Relaxed structures: P6/mmm YbSi2(11-20) on P63/mmc Ru(10-10)

2 cells of YbSi2(11-20) on 5 of Ru(10-10), with [0001] along [0001]; the film is strained by +1.8% and −2.5% in the plane and +1.2% along its normal. The learned potential PET-MAD placed the film on the substrate, for up to three pairs of terminations. DFT then relaxed up to 6 Å on each side of the interface, with the rest of the substrate held and the rest of the film rigid, and the same atoms of each slab alone.

The interface (50 Ru, 24 Si and 12 Yb atoms), relaxed in r2SCAN+rVV10:
86
Lattice="0 4.2669 0 -13.4958 0 0 0 0 35.84" pbc="T T F"
Ru -10.796 3.196 6.943
Ru -8.097 3.196 6.943
Ru -5.397 3.196 6.943
Ru -2.698 3.196 6.943
Ru 0.001 3.196 6.943
Ru -12.144 1.063 7.604
Ru -9.445 1.063 7.604
Ru -6.746 1.063 7.604
Ru -4.047 1.063 7.604
Ru -1.348 1.063 7.604
Ru -12.147 3.199 9.128
Ru -9.448 3.199 9.128
Ru -6.749 3.199 9.128
Ru -4.05 3.199 9.128
Ru -1.35 3.199 9.128
Ru -10.797 1.065 9.898
Ru -8.098 1.065 9.898
Ru -5.399 1.065 9.898
Ru -2.699 1.065 9.898
Ru 0 1.065 9.898
Ru -10.797 3.2 11.482
Ru -8.098 3.2 11.482
Ru -5.399 3.2 11.482
Ru -2.7 3.2 11.482
Ru -0.001 3.2 11.482
Ru -12.147 1.07 12.238
Ru -9.433 1.068 12.235
Ru -1.364 1.068 12.235
Ru -6.746 1.065 12.277
Ru -4.052 1.065 12.277
Ru -12.146 3.208 13.781
Ru -9.446 3.202 13.791
Ru -1.351 3.202 13.791
Ru -6.729 3.198 13.858
Ru -4.069 3.198 13.858
Ru -10.77 1.07 14.525
Ru -0.028 1.07 14.524
Ru -8.11 1.066 14.583
Ru -2.687 1.067 14.583
Ru -5.399 1.066 14.656
Ru -10.785 3.213 16.065
Ru -8.153 3.198 16.071
Ru -2.643 3.198 16.07
Ru -0.012 3.213 16.064
Ru -5.399 3.195 16.209
Ru -12.147 1.107 16.64
Ru -9.539 1.064 17.048
Ru -6.83 1.058 16.984
Ru -3.967 1.058 16.982
Ru -1.256 1.064 17.049
Si -9.721 3.182 18.292
Si -7.21 3.183 18.253
Si -3.582 3.183 18.251
Si -1.067 3.182 18.293
Yb -12.135 0.904 19.081
Yb -5.394 1.059 19.241
Yb -8.719 1.018 20.314
Yb -2.063 1.018 20.321
Si -13.346 3.061 20.571
Si -10.929 3.059 20.578
Si -6.578 3.205 20.678
Si -4.206 3.2 20.673
Yb -12.139 1.096 22.606
Si -9.904 3.411 22.628
Si -0.873 3.389 22.623
Yb -5.388 0.926 22.68
Si -7.67 2.866 22.672
Si -3.115 2.896 22.671
Yb -8.765 0.998 24.632
Yb -2.018 0.998 24.632
Si -10.994 3.11 24.654
Si -4.246 3.11 24.654
Si -13.282 3.155 24.65
Si -6.534 3.155 24.65
Yb -12.138 0.996 26.743
Yb -5.39 0.996 26.743
Si -9.92 3.144 26.706
Si -7.607 3.13 26.703
Si -3.172 3.144 26.706
Si -0.859 3.13 26.703
Yb -8.762 0.995 28.746
Yb -2.015 0.995 28.746
Si -13.297 3.129 28.768
Si -10.979 3.129 28.77
Si -6.55 3.129 28.768
Si -4.231 3.129 28.77

The strained slab of P6/mmm YbSi2(11-20) alone (24 Si and 12 Yb atoms), relaxed in r2SCAN+rVV10:
36
Lattice="0 4.2669 0 -13.4958 0 0 0 0 24" pbc="T T F"
Si -7.586 3.126 6.897
Si -3.187 3.129 6.894
Si -9.934 3.153 6.897
Si -0.838 3.151 6.893
Yb -12.133 0.974 7.105
Yb -5.387 1.039 7.105
Yb -8.761 1.007 8.949
Yb -2.013 1.007 8.952
Si -13.296 3.094 8.979
Si -10.97 3.088 8.985
Si -6.551 3.194 8.984
Si -4.224 3.186 8.98
Si -7.624 2.915 11.015
Si -3.152 2.944 11.013
Si -0.874 3.338 11.011
Si -9.897 3.365 11.017
Yb -5.384 0.925 11.062
Yb -12.136 1.089 11.062
Yb -8.761 1.006 12.995
Yb -2.013 1.006 12.995
Si -10.989 3.119 13.017
Si -4.242 3.119 13.017
Si -13.277 3.164 13.014
Si -6.53 3.164 13.014
Yb -12.133 1.005 15.106
Yb -5.386 1.005 15.106
Si -7.603 3.138 15.067
Si -0.855 3.138 15.067
Si -9.915 3.153 15.07
Si -3.168 3.153 15.07
Yb -8.758 1.004 17.11
Yb -2.01 1.004 17.11
Si -13.293 3.138 17.131
Si -10.975 3.138 17.133
Si -6.545 3.138 17.131
Si -4.227 3.138 17.133
